Relaxed structures: Cs2VF6

In Cs2VF6, one V atom in 4 was replaced by Cr, Fe or Sb. All runs used one cell of 36 atoms, in which the atoms and the lattice relaxed.

Cs2VF6 (Fm-3m), spin-polarized, relaxed in r2SCAN:
{"group": "Fm-3m", "cell": {"a": 8.979}, "sites": [["Cs", "8c", 0.25, 0.25, 0.25], ["F", "24e", 0, 0, 0.2058], ["V", "4a", 0, 0, 0]]}

Cs2VF6 (Fm-3m), spin-polarized, relaxed in PBEsol:
{"group": "Fm-3m", "cell": {"a": 8.936}, "sites": [["Cs", "8c", 0.25, 0.25, 0.25], ["F", "24e", 0, 0, 0.2067], ["V", "4a", 0, 0, 0]]}

Cs2VF6 (Fm-3m), spin-polarized, relaxed in r2SCAN+rVV10:
{"group": "Fm-3m", "cell": {"a": 8.849}, "sites": [["Cs", "8c", 0.25, 0.25, 0.25], ["F", "24e", 0, 0, 0.2087], ["V", "4a", 0, 0, 0]]}

Cr substituting for V in Cs2VF6 (Fm-3m), 1 in 4, spin-polarized, relaxed in r2SCAN:
{"group": "Pm-3m", "cell": {"a": 8.995}, "sites": [["Cr", "1a", 0, 0, 0], ["Cs", "8g", 0.2418, 0.2418, 0.2418], ["F", "6e", 0, 0, 0.2086], ["F", "6f", 0.2009, 0.5, 0.5], ["F", "12h", 0, 0.2946, 0.5], ["V", "3c", 0, 0.5, 0.5]]}

Cr substituting for V in Cs2VF6 (Fm-3m), 1 in 4, spin-polarized, relaxed in PBEsol:
{"group": "Pm-3m", "cell": {"a": 8.954}, "sites": [["Cr", "1a", 0, 0, 0], ["Cs", "8g", 0.2412, 0.2412, 0.2412], ["F", "6e", 0, 0, 0.2092], ["F", "6f", 0.202, 0.5, 0.5], ["F", "12h", 0, 0.2938, 0.5], ["V", "3c", 0, 0.5, 0.5]]}

Cr substituting for V in Cs2VF6 (Fm-3m), 1 in 4, spin-polarized, relaxed in r2SCAN+rVV10:
{"group": "Pm-3m", "cell": {"a": 8.861}, "sites": [["Cr", "1a", 0, 0, 0], ["Cs", "8g", 0.2427, 0.2427, 0.2427], ["F", "6e", 0, 0, 0.2114], ["F", "6f", 0.204, 0.5, 0.5], ["F", "12h", 0, 0.2916, 0.5], ["V", "3c", 0, 0.5, 0.5]]}

Fe substituting for V in Cs2VF6 (Fm-3m), 1 in 4, spin-polarized, relaxed in r2SCAN:
{"group": "Pm-3m", "cell": {"a": 9.021}, "sites": [["Cs", "8g", 0.2384, 0.2384, 0.2384], ["F", "6e", 0, 0, 0.2156], ["F", "6f", 0.1996, 0.5, 0.5], ["F", "12h", 0, 0.2965, 0.5], ["Fe", "1a", 0, 0, 0], ["V", "3c", 0, 0.5, 0.5]]}

Fe substituting for V in Cs2VF6 (Fm-3m), 1 in 4, spin-polarized, relaxed in PBEsol:
{"group": "Pm-3m", "cell": {"a": 8.986}, "sites": [["Cs", "8g", 0.2372, 0.2372, 0.2372], ["F", "6e", 0, 0, 0.2167], ["F", "6f", 0.2005, 0.5, 0.5], ["F", "12h", 0, 0.2957, 0.5], ["Fe", "1a", 0, 0, 0], ["V", "3c", 0, 0.5, 0.5]]}

Fe substituting for V in Cs2VF6 (Fm-3m), 1 in 4, spin-polarized, relaxed in r2SCAN+rVV10:
{"group": "Pm-3m", "cell": {"a": 8.88}, "sites": [["Cs", "8g", 0.2397, 0.2397, 0.2397], ["F", "6e", 0, 0, 0.2187], ["F", "6f", 0.203, 0.5, 0.5], ["F", "12h", 0, 0.2935, 0.5], ["Fe", "1a", 0, 0, 0], ["V", "3c", 0, 0.5, 0.5]]}

Sb substituting for V in Cs2VF6 (Fm-3m), 1 in 4, spin-polarized, relaxed in r2SCAN:
{"group": "Pm-3m", "cell": {"a": 9.056}, "sites": [["Cs", "8g", 0.2645, 0.2645, 0.2645], ["F", "6e", 0, 0, 0.2092], ["F", "6f", 0.2109, 0.5, 0.5], ["F", "12h", 0, 0.2944, 0.5], ["Sb", "1a", 0, 0, 0], ["V", "3c", 0, 0.5, 0.5]]}

Sb substituting for V in Cs2VF6 (Fm-3m), 1 in 4, spin-polarized, relaxed in PBEsol:
{"group": "Pm-3m", "cell": {"a": 9.027}, "sites": [["Cs", "8g", 0.2657, 0.2657, 0.2657], ["F", "6e", 0, 0, 0.2109], ["F", "6f", 0.2116, 0.5, 0.5], ["F", "12h", 0, 0.294, 0.5], ["Sb", "1a", 0, 0, 0], ["V", "3c", 0, 0.5, 0.5]]}

Sb substituting for V in Cs2VF6 (Fm-3m), 1 in 4, spin-polarized, relaxed in r2SCAN+rVV10:
{"group": "Pm-3m", "cell": {"a": 8.918}, "sites": [["Cs", "8g", 0.2628, 0.2628, 0.2628], ["F", "6e", 0, 0, 0.2124], ["F", "6f", 0.2136, 0.5, 0.5], ["F", "12h", 0, 0.2913, 0.5], ["Sb", "1a", 0, 0, 0], ["V", "3c", 0, 0.5, 0.5]]}
